Relaxed structures from a DFT study of gaseous SO2F2; name: sulfuryl fluoride

They can include metastable forms and fragments. An ion may have rearranged or come apart. Learned potentials proposed many of the starting structures.

The neutral form of SO2F2 (2 F, 2 O and 1 S atoms, singlet), relaxed in ωB97X-D3(BJ):
5
pbc="F F F"
S -0.135 -0.042 -0.06
O -0.126 -1.06 -1.03
O -1.288 0.618 0.398
F 0.652 -0.543 1.168
F 0.897 1.027 -0.476

The cation of SO2F2 (2 F, 2 O and 1 S atoms, charge +1, doublet), relaxed in ωB97X-D3(BJ):
5
pbc="F F F"
S 0.028 0.041 0.008
O -0.431 0.032 1.399
O 0.894 1.153 -0.141
F 0.64 -1.265 -0.345
F -1.131 0.039 -0.921

The anion of SO2F2 (2 F, 2 O and 1 S atoms, charge -1, doublet), relaxed in ωB97X-D3(BJ):
5
pbc="F F F"
S 0.041 0.022 -0.001
O -0.14 -1.215 -0.723
O -1.082 0.549 0.74
F 1.081 -0.544 1.353
F 0.099 1.188 -1.369
